Relaxed surfaces of Sr2Sc2O5 (C2/m)

Miller indices refer to the conventional cell with roughly a = 11.7 Å, b = 4.2 Å, c = 6.1 Å, beta = 112.9°. A slab's termination, or an adsorbate's site, needn't be the most stable one. Unless it was free, the lattice is the bulk crystal's, which may come from another functional.

A (100) slab (15 O, 6 Sc and 6 Sr atoms), relaxed in r2SCAN:
27
Lattice="4.1493 0 0 0 6.1008 0 0 0 29.2702" pbc="T T F"
O 0 4.999 7.49
Sc 2.075 5.329 7.934
Sr 0 2.539 8.228
O 2.075 1.09 8.563
O 2.075 3.834 9.212
Sr 0 4.999 10.644
Sc 2.075 1.874 10.673
O 0 2.329 10.795
O 2.075 0.02 11.201
O 2.075 2.366 12.735
Sc 0 2.652 12.94
O 0 4.574 13.078
Sr 2.075 5.964 13.568
O 0 1.413 14.635
Sr 2.075 2.963 15.702
O 0 4.353 16.192
Sc 0 0.174 16.331
O 2.075 0.46 16.535
O 2.075 2.807 18.069
O 0 0.497 18.475
Sc 2.075 0.952 18.597
Sr 0 3.928 18.627
O 2.075 5.093 20.058
O 2.075 1.737 20.707
Sr 0 0.288 21.042
Sc 2.075 3.598 21.336
O 0 3.928 21.78
